Relaxed point defects in ErCsO2 (P63/mmc)

Each is one defect in a periodic cell, named by the atoms that it adds and removes. Nearby atoms may have rearranged, and its site needn't be the most stable one. Unless it was free, the lattice is the bulk crystal's, which may come from another functional.

Er in place of one O atom (Cs18Er19O35, charge -3), relaxed in r2SCAN:
72
Lattice="10.4712 0 0 5.2356 9.0683 0 0 0 13.6179" pbc="T T T"
O 3.539 2.048 0.992
O 6.889 2.018 1.022
O 5.239 5.046 1
O 8.681 5.122 0.994
O 12.272 5.082 0.987
O 7.011 7.999 0.987
O 13.917 7.977 1.015
O 10.469 8.064 1.069
Er 10.598 2.039 1.934
Cs 5.22 1.024 3.333
Cs 3.42 3.971 3.281
Cs 7.007 4.004 3.279
Cs 12.224 7.021 3.333
Cs 5.214 7.088 3.276
Cs 8.743 7.066 3.305
Cs 8.543 0.905 3.596
Cs 10.358 4.233 3.706
Cs 1.885 0.817 3.762
O 10.468 8.059 5.749
O 3.498 2.029 5.817
O 6.973 2.026 5.807
O 5.236 5.036 5.779
O 8.698 5.039 5.833
O 12.234 5.031 5.809
O 6.969 8.03 5.838
O 13.97 8.045 5.808
O 10.464 2.008 5.862
Er 5.236 3.029 6.829
Er 3.498 6.039 6.827
Er 6.97 6.036 6.845
Er 1.746 3.024 6.872
Er 8.715 3.017 6.89
Er 10.469 6.056 6.864
Er 8.74 9.056 6.874
Er 12.206 9.061 6.853
Er 15.697 9.059 6.893
O 1.761 0.999 7.984
O 5.239 0.99 7.958
O 8.71 0.998 7.987
O 3.497 4.035 7.974
O 6.972 4.024 7.983
O 10.474 4.047 7.984
O 5.228 7.043 7.983
O 8.747 7.062 7.973
O 12.204 7.06 7.953
Cs 3.506 2.017 10.184
Cs 6.98 2.011 10.232
Cs 5.243 5.044 10.176
Cs 8.728 5.034 10.229
Cs 12.221 5.056 10.175
Cs 6.987 8.064 10.224
Cs 13.954 8.06 10.219
Cs 10.479 2.018 10.31
Cs 10.475 8.061 10.26
O 1.817 0.999 12.404
O 5.238 1.001 12.436
O 8.672 0.971 12.415
O 6.976 4.024 12.418
O 3.53 4.053 12.363
O 10.496 4.094 12.42
O 5.224 7.055 12.401
O 8.745 7.069 12.428
O 12.205 7.065 12.432
Er 1.868 3.103 13.423
Er 5.257 3.021 13.539
Er 6.998 6.056 13.542
Er 13.966 6.066 13.534
Er 5.224 8.991 13.54
Er 3.482 0.019 13.582
Er 6.995 0.011 13.6
Er 8.667 3.058 13.566
Er 10.481 6.041 13.584

Er in place of one O atom (Cs18Er19O35, charge +2, atomic moments summing to 0.7 μB), loosely relaxed in r2SCAN:
72
Lattice="10.4712 0 0 5.2356 9.0683 0 0 0 13.6179" pbc="T T T"
Er 5.203 2.995 0.022
Er 6.949 6.028 0.011
Er 13.92 6.033 0.02
Er 10.413 6.057 0.002
Er 8.706 9.013 0.003
Er 12.195 9.056 0.032
O 6.958 2.025 1.09
O 5.186 5.01 1.094
O 8.685 5.015 1.087
O 6.939 8.037 1.088
O 10.439 8.042 1.097
O 13.958 8.036 1.09
O 3.552 1.95 1.243
O 12.188 5.126 1.24
Er 1.86 3.092 1.607
Cs 6.991 4.025 3.337
Cs 5.235 7.062 3.333
Cs 5.229 0.996 3.436
Cs 8.72 7.049 3.368
Cs 12.206 7.046 3.438
Cs 8.685 0.983 3.471
Cs 1.739 0.887 3.79
Cs 3.668 4.126 3.841
Cs 10.36 4.083 3.79
O 6.965 2.022 5.723
O 10.452 2.002 5.741
O 12.213 5.027 5.749
O 10.448 8.046 5.723
O 13.96 8.042 5.723
O 3.481 2.014 5.751
O 5.249 5.045 5.795
O 8.702 5.034 5.752
O 6.967 8.04 5.752
Er 8.677 3.013 6.836
Er 12.209 3.017 6.85
Er 6.97 6.038 6.843
Er 10.448 6.067 6.843
Er 8.735 9.035 6.844
Er 15.675 9.029 6.836
Er 12.199 9.056 6.822
Er 5.259 3.01 6.864
Er 13.964 6.069 6.863
O 1.731 1.001 7.931
O 5.235 0.992 7.932
O 8.697 0.989 7.918
O 3.474 4.02 7.945
O 10.459 4.021 7.929
O 8.734 7.056 7.94
O 12.204 7.059 7.931
O 6.974 4.002 7.959
O 5.208 7.059 7.959
Cs 10.343 1.943 9.917
Cs 3.537 1.953 9.989
Cs 12.186 5.107 9.988
Cs 8.675 5.036 10.182
Cs 6.954 8.018 10.181
Cs 6.945 1.989 10.267
Cs 5.194 5.013 10.254
Cs 10.438 8.042 10.301
Cs 13.923 8.043 10.265
O 1.711 0.815 12.349
O 10.287 4.096 12.348
Er 12.041 2.921 12.424
O 5.192 0.998 12.549
O 3.422 3.99 12.509
O 6.922 4.005 12.519
O 5.184 7.016 12.519
O 12.185 7.022 12.547
O 8.764 1.03 12.585
O 8.698 7.038 12.551
Er 8.594 3.075 13.552
Er 5.214 8.929 13.551

Er in place of one O atom (Cs18Er19O35, charge +4, atomic moments summing to 0.5 μB), relaxed in r2SCAN:
72
Lattice="10.4712 0 0 5.2356 9.0683 0 0 0 13.6179" pbc="T T T"
Er 8.769 9.042 0.039
Er 8.634 3.133 0.072
Er 12.06 8.945 0.07
Er 15.645 8.964 0.111
O 12.168 4.42 0.716
O 6.988 1.931 0.948
O 13.907 8.024 1.016
O 5.173 5.017 1.084
O 8.687 5.021 1.12
O 10.427 7.989 1.092
O 6.912 8.209 1.1
O 10.133 1.827 1.239
O 3.726 1.829 1.331
Er 1.702 2.375 1.298
Cs 6.929 3.971 3.402
Cs 5.188 7.005 3.402
Cs 8.676 7.015 3.385
Cs 5.228 0.941 3.516
Cs 8.645 0.94 3.458
Cs 12.176 6.985 3.469
Cs 3.5 3.994 3.602
Cs 10.38 3.996 3.635
Cs 1.701 0.841 3.908
O 3.442 1.979 5.718
O 6.933 1.984 5.72
O 10.422 1.981 5.715
O 5.186 5.006 5.668
O 8.682 5.007 5.668
O 12.166 5.006 5.67
O 6.932 8.034 5.727
O 10.422 8.032 5.705
O 13.911 8.033 5.695
Er 5.213 2.997 6.804
Er 8.649 2.996 6.792
Er 12.174 2.999 6.799
Er 6.935 6.012 6.792
Er 10.394 6.04 6.764
Er 13.941 6.035 6.754
Er 12.166 9.046 6.815
Er 15.63 9.018 6.841
Er 8.706 9.019 6.862
O 1.697 0.989 7.929
O 5.188 0.987 7.943
O 8.684 0.983 7.938
O 3.44 4.011 7.885
O 6.934 4.001 7.885
O 10.427 4.009 7.884
O 5.184 7.03 7.906
O 8.678 7.026 7.907
O 12.175 7.023 7.884
Cs 12.163 5.142 9.728
Cs 10.386 2.013 9.928
Cs 3.495 1.993 9.993
Cs 5.228 5.052 10.113
Cs 8.633 5.058 10.119
Cs 6.931 2.021 10.193
Cs 10.424 8.042 10.241
Cs 13.913 8.031 10.162
Cs 6.93 8.075 10.188
Er 12.163 3.583 12.345
O 3.704 4.163 12.267
O 10.143 4.17 12.292
O 5.176 0.939 12.522
O 5.221 7.079 12.546
O 6.947 4.05 12.584
O 12.145 6.878 12.573
O 8.65 7.08 12.568
O 1.729 1.512 12.912
Er 3.559 6.034 13.541
Er 10.304 6.047 13.545
Er 5.255 2.986 13.599
Er 6.913 6.02 13.609

Er in place of one Cs atom (Cs17Er19O36, charge +2), relaxed in r2SCAN:
72
Lattice="10.4712 0 0 5.2356 9.0683 0 0 0 13.6179" pbc="T T T"
Er 3.489 0.005 0.003
Er 6.976 0.006 0.002
Er 5.23 3.03 0.003
Er 6.974 6.051 0.005
Er 10.467 6.053 0.003
Er 13.957 6.051 0.005
O 3.471 2.019 1.1
O 6.986 2.02 1.105
O 10.466 2.022 1.07
O 5.23 5.043 1.13
O 8.727 5.035 1.104
O 12.202 5.034 1.102
O 6.97 8.078 1.102
O 10.461 8.066 1.118
O 13.96 8.076 1.105
Cs 1.748 1.01 3.329
Cs 8.729 1.011 3.335
Cs 3.494 4.037 3.345
Cs 6.984 4.036 3.347
Cs 10.472 4.033 3.331
Cs 5.238 7.058 3.349
Cs 5.238 1.016 3.376
Cs 8.724 7.056 3.378
Cs 12.223 7.056 3.376
O 10.475 2.006 5.712
O 5.238 5.028 5.728
O 3.466 1.961 5.765
O 7.014 1.959 5.767
O 8.785 5.026 5.766
O 12.166 5.026 5.765
O 7.009 8.103 5.769
O 10.475 8.05 5.777
O 13.94 8.102 5.771
Er 1.808 3.046 6.697
Er 8.672 3.047 6.696
Er 5.24 8.995 6.7
Er 5.24 3.024 6.846
Er 3.503 6.032 6.845
Er 6.976 6.032 6.846
Er 10.475 6.093 6.836
Er 8.786 9.027 6.832
Er 12.165 9.026 6.834
O 5.239 0.983 7.928
O 3.481 4.014 7.889
O 7 4.015 7.888
O 5.241 7.061 7.889
O 8.745 7.053 7.928
O 12.207 7.052 7.93
O 1.495 1.151 8.158
O 8.982 1.15 8.158
O 10.475 3.74 8.155
Er 10.472 2.013 9.271
Cs 5.233 5.035 10.22
Cs 3.478 2.024 10.308
Cs 6.984 2.025 10.307
Cs 8.716 5.025 10.317
Cs 12.216 5.023 10.312
Cs 6.963 8.058 10.316
Cs 10.465 8.057 10.263
Cs 13.97 8.059 10.31
O 1.735 1.015 12.444
O 10.465 4.036 12.448
O 5.231 1.016 12.517
O 8.719 1.013 12.455
O 3.494 4.042 12.507
O 6.968 4.041 12.51
O 5.23 7.05 12.509
O 8.718 7.058 12.516
O 12.214 7.058 12.517
Er 10.466 0.02 13.573
Er 8.731 3.022 13.575
Er 12.199 3.021 13.57

Er in place of one Cs atom (Cs17Er19O36, charge +1, atomic moments summing to 0.5 μB), loosely relaxed in r2SCAN:
72
Lattice="10.4712 0 0 5.2356 9.0683 0 0 0 13.6179" pbc="T T T"
Er 5.232 3.02 0.018
Er 6.979 6.047 0.023
Er 13.955 6.047 0.02
Er 10.469 6.052 0.058
Er 8.728 9.066 0.057
Er 12.208 9.066 0.057
O 3.495 2.035 1.143
O 6.964 2.036 1.148
O 10.468 2.016 1.107
O 5.231 5.037 1.132
O 8.698 5.038 1.148
O 12.234 5.035 1.143
O 6.965 8.039 1.15
O 13.969 8.037 1.15
O 10.465 8.059 1.195
Cs 1.755 1.008 3.309
Cs 8.723 1.008 3.311
Cs 3.502 4.038 3.328
Cs 6.977 4.038 3.332
Cs 10.475 4.041 3.309
Cs 5.239 7.047 3.334
Cs 5.239 1.012 3.41
Cs 8.73 7.057 3.409
Cs 12.22 7.056 3.411
O 10.472 2.013 5.644
O 3.493 1.968 5.723
O 6.978 1.968 5.724
O 5.236 5.035 5.733
O 8.763 5.061 5.724
O 12.18 5.059 5.724
O 7.022 8.077 5.724
O 13.922 8.077 5.724
O 10.472 8.058 5.786
Er 1.83 3.069 6.61
Er 8.643 3.069 6.609
Er 5.237 8.969 6.61
Er 5.237 3.026 6.843
Er 3.496 6.041 6.843
Er 6.977 6.041 6.845
Er 10.472 6.09 6.842
Er 8.768 9.042 6.842
Er 12.179 9.043 6.842
O 5.238 0.995 7.925
O 3.465 4.013 7.864
O 7.009 4.013 7.864
O 5.237 7.081 7.864
O 8.738 7.058 7.93
O 12.208 7.058 7.926
O 1.566 1.107 7.983
O 8.906 1.109 7.979
O 10.47 3.823 7.984
Er 10.469 2.013 8.997
Cs 5.233 5.036 10.226
Cs 3.441 2.019 10.334
Cs 7.029 2.025 10.336
Cs 8.745 4.999 10.348
Cs 12.194 4.995 10.335
Cs 6.955 8.097 10.349
Cs 10.47 8.062 10.296
Cs 13.992 8.098 10.339
O 3.491 4.033 12.516
O 6.974 4.034 12.519
O 5.233 7.049 12.519
O 1.794 0.97 12.6
O 5.233 0.996 12.558
O 8.669 0.975 12.608
O 10.463 4.095 12.599
O 8.729 7.057 12.552
O 12.205 7.059 12.557
Er 10.467 0.017 13.593
Er 8.738 3.013 13.591
Er 12.195 3.012 13.583
